Relaxed surfaces of ZrGa2 (I41/amd)

Miller indices refer to the conventional cell with roughly a = 4.0 Å, c = 25.9 Å. A slab's termination, or an adsorbate's site, needn't be the most stable one. Unless it was free, the lattice is the bulk crystal's, which may come from another functional.

A (001) slab (8 Ga and 4 Zr atoms), relaxed in r2SCAN:
12
Lattice="4.0612 0 0 0 4.0612 0 0 0 25.9935" pbc="T T F"
Ga 0 2.031 7.583
Zr 2.031 0 7.884
Ga 0 0 9.767
Ga 2.031 2.031 9.775
Zr 2.031 0 11.715
Ga 0 2.031 12.049
Ga 2.031 2.031 13.945
Zr 0 0 14.278
Ga 2.031 0 16.226
Ga 0 2.031 16.219
Zr 0 0 18.11
Ga 2.031 2.031 18.411

A (116) slab (40 Ga and 20 Zr atoms), relaxed in r2SCAN:
60
Lattice="5.7434 0 0 0 15.4798 0 0 0 24.7895" pbc="T T F"
Ga 2.804 5.289 7.375
Ga 4.375 13.029 7.375
Ga 4.231 2.777 7.453
Ga 5.573 5.265 7.458
Ga 2.948 10.517 7.453
Ga 1.606 13.005 7.458
Ga 0.126 0.272 7.589
Ga 1.31 8.012 7.589
Zr 2.995 0.02 7.666
Zr 4.184 7.759 7.666
Zr 1.389 2.884 7.828
Zr 0.046 10.624 7.828
Ga 1.458 1.035 9.946
Ga 2.952 3.822 9.928
Zr 1.381 6.17 9.899
Ga 5.722 8.775 9.946
Ga 4.227 11.561 9.928
Zr 0.055 13.91 9.899
Ga 0.001 3.752 10.003
Ga 1.435 11.492 10.003
Zr 4.352 1.33 10.141
Ga 4.259 6.408 10.086
Zr 2.828 9.07 10.141
Ga 2.92 14.148 10.086
Ga 2.832 2.158 12.334
Zr 4.312 4.562 12.293
Ga 2.869 7.193 12.338
Ga 4.347 9.898 12.334
Zr 2.867 12.302 12.293
Ga 4.31 14.933 12.338
Ga 5.704 2.134 12.456
Ga 1.439 4.839 12.451
Zr 5.739 7.47 12.497
Ga 1.475 9.874 12.456
Ga 5.741 12.579 12.451
Zr 1.44 15.21 12.497
Zr 1.48 2.963 14.649
Zr 5.699 10.702 14.649
Ga 0.049 5.624 14.703
Ga 1.387 13.364 14.703
Ga 2.872 0.54 14.787
Ga 4.329 3.257 14.843
Ga 4.307 8.28 14.787
Ga 2.85 10.997 14.843
Ga 0.08 0.471 14.861
Zr 2.927 5.862 14.891
Ga 1.355 8.211 14.861
Zr 4.252 13.602 14.891
Zr 4.261 1.408 16.961
Zr 2.918 9.148 16.961
Zr 0.123 4.273 17.124
Zr 1.313 12.013 17.124
Ga 2.997 4.02 17.201
Ga 4.182 11.76 17.201
Ga 1.359 1.515 17.337
Ga 4.478 6.767 17.331
Ga 0.076 9.255 17.337
Ga 2.701 14.507 17.331
Ga 1.503 6.743 17.415
Ga 5.676 14.483 17.415

A (118) slab (40 Ga and 20 Zr atoms), relaxed in r2SCAN:
60
Lattice="5.7434 0 0 2.8717 17.2439 0 0 0 25.5359" pbc="T T F"
Ga 5.771 8.235 7.542
Ga 4.418 10.623 7.793
Ga 7.222 10.573 7.78
Zr 2.919 8.175 7.852
Ga 3.017 13.198 8.293
Zr 5.875 12.978 8.357
Ga 7.11 15.703 8.559
Ga 2.835 0.931 8.786
Ga 5.62 0.906 8.827
Zr 4.271 15.743 8.933
Ga 1.321 3.595 9.327
Zr 4.23 3.316 9.365
Ga 2.908 5.925 9.509
Zr 5.767 6.234 9.782
Ga 4.371 8.671 10.062
Ga 7.161 8.698 10.058
Zr 2.936 11.056 10.346
Ga 5.797 11.272 10.547
Ga 4.346 13.639 10.771
Zr 7.245 13.892 11.004
Ga 2.851 16.334 11.179
Ga 5.797 16.358 11.182
Zr 1.399 1.475 11.405
Ga 4.278 1.667 11.6
Ga 5.736 4.054 11.745
Zr 2.844 4.301 11.959
Ga 1.433 6.702 12.134
Ga 4.285 6.712 12.171
Zr 5.734 9.116 12.444
Ga 2.873 9.386 12.662
Ga 7.178 11.724 12.874
Zr 4.317 11.995 13.092
Ga 2.875 14.409 13.402
Ga 5.766 14.399 13.365
Zr 7.207 16.81 13.577
Ga 4.315 17.057 13.791
Ga 2.901 2.2 13.936
Zr 5.78 2.392 14.131
Ga 1.457 4.777 14.357
Ga 4.254 4.753 14.354
Zr 2.806 7.219 14.532
Ga 5.705 7.472 14.765
Ga 4.254 9.839 14.989
Zr 7.115 10.055 15.19
Ga 2.89 12.412 15.477
Ga 5.68 12.439 15.473
Zr 4.284 14.876 15.754
Ga 7.143 15.186 16.027
Ga 0.114 0.272 16.209
Zr 2.949 0.551 16.171
Zr 5.78 5.368 16.602
Ga 1.559 2.961 16.709
Ga 4.345 2.935 16.75
Ga 2.941 5.407 16.977
Ga 7.034 7.913 17.243
Zr 4.176 8.132 17.179
Ga 5.633 10.488 17.743
Zr 7.132 12.936 17.684
Ga 2.829 10.538 17.756
Ga 4.28 12.876 17.994

A (114) slab (32 Ga and 16 Zr atoms), relaxed in r2SCAN:
48
Lattice="5.7434 0 0 2.8717 14.0851 0 0 0 25.4771" pbc="T T F"
Ga 4.269 3.131 7.815
Ga 5.376 5.564 7.875
Zr 1.456 3.437 8.168
Ga 5.813 0.91 8.332
Zr 2.931 0.634 8.497
Ga 4.408 12.216 8.642
Ga 7.18 12.252 8.618
Ga 5.771 9.77 9.018
Ga 4.233 7.466 9.449
Zr 2.848 9.965 9.451
Zr 7.098 7.015 9.583
Ga 3.196 4.864 9.782
Ga 5.973 4.563 10.351
Ga 1.448 1.998 10.563
Zr 4.348 2.314 10.706
Zr 2.921 13.54 10.919
Ga 5.778 13.78 11.115
Ga 4.309 11.185 11.409
Ga 7.092 11.232 11.409
Ga 2.827 8.49 11.814
Zr 5.677 8.81 11.881
Zr 4.296 5.905 12.167
Ga 1.423 6.213 12.301
Ga 2.73 3.582 12.569
Ga 5.602 3.477 12.908
Ga 4.294 0.846 13.176
Zr 1.425 1.154 13.31
Zr 5.677 12.334 13.596
Ga 2.827 12.654 13.663
Ga 7.092 9.912 14.068
Ga 4.309 9.96 14.069
Ga 5.778 7.365 14.362
Zr 2.921 7.605 14.558
Zr 1.476 4.745 14.771
Ga 4.32 5.061 14.914
Ga 3.102 2.497 15.126
Ga 6.068 2.195 15.696
Zr 4.226 0.045 15.895
Zr 2.848 11.179 16.026
Ga 4.233 13.678 16.028
Ga 5.771 11.375 16.459
Ga 4.408 8.928 16.836
Ga 7.18 8.893 16.859
Zr 5.803 6.425 16.98
Ga 2.941 6.149 17.146
Zr 4.328 3.622 17.309
Ga 2.505 1.495 17.602
Ga 1.398 3.928 17.662

A (001) slab with H added as an adsorbate (32 Ga, 1 H and 16 Zr atoms), relaxed in r2SCAN with the first 24 atoms held:
49
Lattice="8.1224 0 0 0 8.1224 0 0 0 25.9935" pbc="T T F"
Ga 0 2.031 6.333
Ga 4.061 2.031 6.333
Ga 0 6.092 6.333
Ga 4.061 6.092 6.333
Zr 2.031 0 6.634
Zr 6.092 0 6.634
Zr 2.031 4.061 6.634
Zr 6.092 4.061 6.634
Ga 0 0 8.517
Ga 4.061 0 8.517
Ga 2.031 2.031 8.525
Ga 6.092 2.031 8.525
Ga 0 4.061 8.517
Ga 4.061 4.061 8.517
Ga 2.031 6.092 8.525
Ga 6.092 6.092 8.525
Zr 2.031 0 10.465
Zr 6.092 0 10.465
Zr 2.031 4.061 10.465
Zr 6.092 4.061 10.465
Ga 0 2.031 10.799
Ga 4.061 2.031 10.799
Ga 0 6.092 10.799
Ga 4.061 6.092 10.799
Ga 2.026 2.031 12.678
Ga 6.097 2.031 12.682
Ga 2.04 6.092 12.691
Ga 6.084 6.092 12.692
Zr 4.061 0.002 13.029
Zr 0.003 4.077 13.023
Zr 4.061 4.059 13.029
Zr 0.003 8.107 13.023
Ga 4.103 2.031 14.946
Ga 8.099 2.031 14.906
Ga 2.031 0.024 14.982
Ga 2.031 4.037 14.982
Ga 6.099 4.089 14.973
Ga 0.026 6.092 14.997
Ga 4.052 6.092 14.958
Ga 6.099 8.095 14.973
Zr 0.002 0.071 16.887
Zr 0.002 3.99 16.887
Zr 4.067 4.072 16.871
Zr 4.067 8.112 16.871
Ga 6.024 2.031 17.127
Ga 2.012 6.092 17.133
Ga 2.179 2.031 17.242
Ga 6.125 6.092 17.184
H 0.428 2.031 17.754

A (001) slab with H added as an adsorbate (32 Ga, 1 H and 16 Zr atoms), relaxed in r2SCAN with the first 24 atoms held:
49
Lattice="8.1224 0 0 0 8.1224 0 0 0 25.9935" pbc="T T F"
Ga 0 2.031 6.333
Ga 4.061 2.031 6.333
Ga 0 6.092 6.333
Ga 4.061 6.092 6.333
Zr 2.031 0 6.634
Zr 6.092 0 6.634
Zr 2.031 4.061 6.634
Zr 6.092 4.061 6.634
Ga 0 0 8.517
Ga 4.061 0 8.517
Ga 2.031 2.031 8.525
Ga 6.092 2.031 8.525
Ga 0 4.061 8.517
Ga 4.061 4.061 8.517
Ga 2.031 6.092 8.525
Ga 6.092 6.092 8.525
Zr 2.031 0 10.465
Zr 6.092 0 10.465
Zr 2.031 4.061 10.465
Zr 6.092 4.061 10.465
Ga 0 2.031 10.799
Ga 4.061 2.031 10.799
Ga 0 6.092 10.799
Ga 4.061 6.092 10.799
Ga 2.027 2.032 12.68
Ga 6.096 2.032 12.68
Ga 2.038 6.093 12.689
Ga 6.084 6.093 12.689
Zr 4.061 0.003 13.026
Zr 0 4.078 13.022
Zr 4.061 4.062 13.026
Zr 0 8.11 13.022
Ga 0 2.032 14.904
Ga 4.061 2.032 14.949
Ga 2.03 4.068 14.974
Ga 6.092 4.068 14.974
Ga 0 6.093 14.992
Ga 4.061 6.093 14.96
Ga 2.03 8.12 14.974
Ga 6.092 8.12 14.974
Zr 0 0.073 16.885
Zr 0 3.991 16.885
Zr 4.061 4.071 16.873
Zr 4.061 8.116 16.873
Ga 2.121 2.032 17.182
Ga 6.001 2.032 17.182
Ga 2.004 6.093 17.154
Ga 6.119 6.093 17.154
H 0 2.032 17.746

A (001) slab with H added as an adsorbate (32 Ga, 1 H and 16 Zr atoms), relaxed in r2SCAN with the first 24 atoms held:
49
Lattice="8.1224 0 0 0 8.1224 0 0 0 25.9935" pbc="T T F"
Ga 0 2.031 6.333
Ga 4.061 2.031 6.333
Ga 0 6.092 6.333
Ga 4.061 6.092 6.333
Zr 2.031 0 6.634
Zr 6.092 0 6.634
Zr 2.031 4.061 6.634
Zr 6.092 4.061 6.634
Ga 0 0 8.517
Ga 4.061 0 8.517
Ga 2.031 2.031 8.525
Ga 6.092 2.031 8.525
Ga 0 4.061 8.517
Ga 4.061 4.061 8.517
Ga 2.031 6.092 8.525
Ga 6.092 6.092 8.525
Zr 2.031 0 10.465
Zr 6.092 0 10.465
Zr 2.031 4.061 10.465
Zr 6.092 4.061 10.465
Ga 0 2.031 10.799
Ga 4.061 2.031 10.799
Ga 0 6.092 10.799
Ga 4.061 6.092 10.799
Ga 2.029 2.027 12.677
Ga 6.089 2.033 12.692
Ga 2.029 6.095 12.683
Ga 6.09 6.089 12.689
Zr 4.064 0.003 13.03
Zr 8.115 0.003 13.03
Zr 0.001 4.058 13.029
Zr 4.056 4.058 13.029
Ga 2.027 4.09 14.949
Ga 2.027 8.11 14.93
Ga 6.088 0.016 15.003
Ga 0.014 2.029 14.975
Ga 4.038 2.029 14.976
Ga 6.088 4.052 14.974
Ga 4.078 6.095 14.967
Ga 8.095 6.095 14.966
Zr 0.075 0.001 16.892
Zr 3.976 0 16.893
Zr 4.061 4.063 16.872
Zr 8.115 4.062 16.872
Ga 6.088 2.009 17.132
Ga 2.027 6.016 17.119
Ga 2.028 2.162 17.231
Ga 6.088 6.122 17.17
H 2.035 0.385 17.821

A (001) slab with H added as an adsorbate (32 Ga, 1 H and 16 Zr atoms), relaxed in r2SCAN with the first 24 atoms held:
49
Lattice="8.1224 0 0 0 8.1224 0 0 0 25.9935" pbc="T T F"
Ga 0 2.031 6.333
Ga 4.061 2.031 6.333
Ga 0 6.092 6.333
Ga 4.061 6.092 6.333
Zr 2.031 0 6.634
Zr 6.092 0 6.634
Zr 2.031 4.061 6.634
Zr 6.092 4.061 6.634
Ga 0 0 8.517
Ga 4.061 0 8.517
Ga 2.031 2.031 8.525
Ga 6.092 2.031 8.525
Ga 0 4.061 8.517
Ga 4.061 4.061 8.517
Ga 2.031 6.092 8.525
Ga 6.092 6.092 8.525
Zr 2.031 0 10.465
Zr 6.092 0 10.465
Zr 2.031 4.061 10.465
Zr 6.092 4.061 10.465
Ga 0 2.031 10.799
Ga 4.061 2.031 10.799
Ga 0 6.092 10.799
Ga 4.061 6.092 10.799
Ga 2.03 2.031 12.684
Ga 6.092 2.031 12.684
Ga 2.03 6.092 12.684
Ga 6.092 6.092 12.684
Zr 0 0 13.032
Zr 4.061 0 13.033
Zr 0 4.061 13.032
Zr 4.061 4.061 13.024
Ga 2.014 0 14.995
Ga 6.108 0 14.995
Ga 0 2.016 14.985
Ga 4.061 2.029 14.965
Ga 2.03 4.061 14.972
Ga 6.092 4.061 14.972
Ga 0 6.106 14.985
Ga 4.061 6.093 14.965
Zr 4.061 0 16.855
Zr 0 4.061 16.856
Zr 4.061 4.061 16.854
Zr 0 0 17.017
Ga 2.037 2.04 17.128
Ga 6.086 2.04 17.128
Ga 2.037 6.083 17.128
Ga 6.086 6.083 17.128
H 0 0 18.902

A (116) slab (32 Ga and 16 Zr atoms), relaxed in r2SCAN:
48
Lattice="5.7434 0 0 0 15.4798 0 0 0 22.4037" pbc="T T F"
Ga 2.816 5.269 7.402
Ga 5.595 5.273 7.432
Ga 1.585 13.013 7.432
Ga 4.363 13.009 7.402
Ga 4.227 2.782 7.464
Ga 2.952 10.522 7.464
Zr 2.993 0.009 7.648
Ga 0.134 0.259 7.574
Zr 4.186 7.749 7.648
Ga 1.302 7.999 7.574
Zr 1.382 2.873 7.849
Zr 0.054 10.612 7.849
Zr 1.399 6.173 9.9
Zr 0.037 13.913 9.9
Ga 1.444 1.019 9.96
Ga 2.906 3.791 9.991
Ga 5.688 3.78 9.974
Ga 5.736 8.759 9.96
Ga 1.491 11.52 9.974
Ga 4.273 11.531 9.991
Zr 4.337 1.322 10.107
Ga 4.277 6.4 10.082
Zr 2.842 9.062 10.107
Ga 2.902 14.14 10.082
Zr 4.337 4.568 12.296
Ga 2.902 7.23 12.322
Zr 2.842 12.308 12.296
Ga 4.277 14.97 12.322
Ga 2.906 2.099 12.413
Ga 5.688 2.11 12.43
Ga 1.444 4.871 12.443
Ga 4.273 9.839 12.413
Ga 1.491 9.85 12.43
Ga 5.736 12.611 12.443
Zr 0.037 7.458 12.504
Zr 1.399 15.198 12.504
Zr 1.382 3.018 14.554
Zr 0.054 10.758 14.554
Ga 0.134 5.631 14.829
Zr 2.993 5.882 14.755
Ga 1.302 13.371 14.829
Zr 4.186 13.621 14.755
Ga 4.227 3.108 14.94
Ga 2.952 10.848 14.94
Ga 2.816 0.621 15.002
Ga 5.595 0.617 14.971
Ga 1.585 8.357 14.971
Ga 4.363 8.361 15.002

A (116) slab with H added as an adsorbate (64 Ga, 1 H and 32 Zr atoms), relaxed in r2SCAN with the first 48 atoms held:
97
Lattice="11.4868 0 0 0 15.4798 0 0 0 22.4037" pbc="T T F"
Ga 4.227 2.782 6.214
Ga 9.971 2.782 6.214
Ga 2.816 5.269 6.152
Ga 5.595 5.273 6.182
Ga 8.56 5.269 6.152
Ga 11.338 5.273 6.182
Ga 2.952 10.522 6.214
Ga 8.695 10.522 6.214
Ga 1.585 13.013 6.182
Ga 4.363 13.009 6.152
Ga 7.328 13.013 6.182
Ga 10.106 13.009 6.152
Ga 0.134 0.259 6.324
Ga 5.877 0.259 6.324
Ga 1.302 7.999 6.324
Ga 7.045 7.999 6.324
Zr 2.993 0.009 6.398
Zr 8.737 0.009 6.398
Zr 4.186 7.749 6.398
Zr 9.929 7.749 6.398
Zr 1.382 2.873 6.599
Zr 7.126 2.873 6.599
Zr 0.054 10.612 6.599
Zr 5.797 10.612 6.599
Zr 1.399 6.173 8.65
Zr 7.142 6.173 8.65
Zr 0.037 13.913 8.65
Zr 5.781 13.913 8.65
Ga 1.444 1.019 8.71
Ga 7.187 1.019 8.71
Ga 2.906 3.791 8.741
Ga 5.688 3.78 8.724
Ga 8.649 3.791 8.741
Ga 11.431 3.78 8.724
Ga 5.736 8.759 8.71
Ga 11.479 8.759 8.71
Ga 1.491 11.52 8.724
Ga 4.273 11.531 8.741
Ga 7.235 11.52 8.724
Ga 10.017 11.531 8.741
Ga 4.277 6.4 8.832
Ga 10.02 6.4 8.832
Ga 2.902 14.14 8.832
Ga 8.646 14.14 8.832
Zr 4.337 1.322 8.857
Zr 10.081 1.322 8.857
Zr 2.842 9.062 8.857
Zr 8.585 9.062 8.857
Zr 4.332 4.559 11.048
Zr 10.075 4.566 11.045
Zr 2.842 12.312 11.045
Zr 8.584 12.307 11.046
Ga 5.729 2.111 11.142
Ga 2.896 7.221 11.07
Ga 8.64 7.231 11.073
Ga 4.284 14.976 11.078
Ga 10.026 14.968 11.071
Ga 2.9 2.099 11.157
Ga 8.668 2.083 11.17
Ga 11.453 2.125 11.18
Ga 1.437 4.868 11.208
Ga 7.177 4.869 11.199
Zr 0.036 7.456 11.236
Ga 4.269 9.835 11.167
Ga 7.23 9.847 11.182
Ga 10.009 9.835 11.165
Ga 1.489 9.852 11.179
Ga 5.737 12.606 11.193
Ga 11.482 12.607 11.193
Zr 7.15 15.187 11.239
Zr 5.774 7.45 11.254
Zr 1.405 15.2 11.261
Zr 7.152 3.001 13.307
Zr 0.044 10.75 13.307
Zr 5.791 10.756 13.308
Zr 1.429 3.03 13.362
Zr 2.948 5.882 13.529
Zr 8.711 5.88 13.506
Zr 4.196 13.62 13.506
Zr 9.942 13.617 13.505
Ga 4.33 3.044 13.603
Ga 5.852 5.612 13.596
Ga 0.073 5.653 13.551
Ga 1.311 13.352 13.58
Ga 7.055 13.365 13.583
Ga 11.35 0.605 13.724
Ga 10.004 3.118 13.678
Ga 1.575 8.368 13.72
Ga 7.313 8.355 13.737
Ga 10.098 8.352 13.748
Ga 2.947 10.854 13.687
Ga 8.688 10.851 13.693
Ga 5.665 0.548 13.756
Ga 2.862 0.623 13.753
Ga 8.574 0.611 13.752
Ga 4.361 8.361 13.756
H 2.748 4.081 14.479

A (116) slab with H added as an adsorbate (64 Ga, 1 H and 32 Zr atoms), relaxed in r2SCAN with the first 48 atoms held:
97
Lattice="11.4868 0 0 0 15.4798 0 0 0 22.4037" pbc="T T F"
Ga 4.227 2.782 6.214
Ga 9.971 2.782 6.214
Ga 2.816 5.269 6.152
Ga 5.595 5.273 6.182
Ga 8.56 5.269 6.152
Ga 11.338 5.273 6.182
Ga 2.952 10.522 6.214
Ga 8.695 10.522 6.214
Ga 1.585 13.013 6.182
Ga 4.363 13.009 6.152
Ga 7.328 13.013 6.182
Ga 10.106 13.009 6.152
Ga 0.134 0.259 6.324
Ga 5.877 0.259 6.324
Ga 1.302 7.999 6.324
Ga 7.045 7.999 6.324
Zr 2.993 0.009 6.398
Zr 8.737 0.009 6.398
Zr 4.186 7.749 6.398
Zr 9.929 7.749 6.398
Zr 1.382 2.873 6.599
Zr 7.126 2.873 6.599
Zr 0.054 10.612 6.599
Zr 5.797 10.612 6.599
Zr 1.399 6.173 8.65
Zr 7.142 6.173 8.65
Zr 0.037 13.913 8.65
Zr 5.781 13.913 8.65
Ga 1.444 1.019 8.71
Ga 7.187 1.019 8.71
Ga 2.906 3.791 8.741
Ga 5.688 3.78 8.724
Ga 8.649 3.791 8.741
Ga 11.431 3.78 8.724
Ga 5.736 8.759 8.71
Ga 11.479 8.759 8.71
Ga 1.491 11.52 8.724
Ga 4.273 11.531 8.741
Ga 7.235 11.52 8.724
Ga 10.017 11.531 8.741
Ga 4.277 6.4 8.832
Ga 10.02 6.4 8.832
Ga 2.902 14.14 8.832
Ga 8.646 14.14 8.832
Zr 4.337 1.322 8.857
Zr 10.081 1.322 8.857
Zr 2.842 9.062 8.857
Zr 8.585 9.062 8.857
Zr 4.344 4.568 11.041
Zr 2.839 12.306 11.048
Zr 8.586 12.315 11.043
Ga 2.922 2.094 11.149
Zr 10.098 4.568 11.07
Ga 1.462 4.836 11.142
Ga 2.883 7.227 11.077
Ga 8.634 7.224 11.06
Ga 10.037 9.862 11.128
Ga 4.284 14.97 11.073
Ga 10.026 14.971 11.069
Ga 5.696 2.11 11.191
Ga 8.664 2.099 11.166
Ga 11.442 2.105 11.166
Ga 7.196 4.875 11.201
Ga 1.49 9.838 11.194
Ga 4.269 9.838 11.161
Ga 7.242 9.846 11.195
Ga 5.738 12.61 11.192
Ga 11.48 12.616 11.187
Zr 1.406 15.194 11.247
Zr 0.018 7.437 11.297
Zr 5.771 7.454 11.261
Zr 7.149 15.195 11.251
Zr 1.416 3.011 13.272
Zr 7.158 3.031 13.308
Zr 0.041 10.782 13.299
Zr 5.774 10.766 13.305
Zr 2.963 5.877 13.491
Zr 8.744 5.928 13.538
Zr 4.203 13.619 13.505
Zr 9.943 13.629 13.504
Ga 5.849 5.605 13.587
Ga 1.314 13.375 13.589
Ga 7.062 13.367 13.592
Ga 2.848 0.615 13.726
Ga 5.621 0.62 13.739
Ga 11.36 0.614 13.714
Ga 4.258 3.122 13.693
Ga 10.001 3.083 13.695
Ga 0.114 5.527 13.67
Ga 1.559 8.357 13.747
Ga 4.35 8.352 13.748
Ga 7.289 8.387 13.747
Ga 10.013 8.465 13.656
Ga 2.932 10.852 13.698
Ga 8.666 10.896 13.701
Ga 8.575 0.624 13.755
H 10.34 5.95 14.773
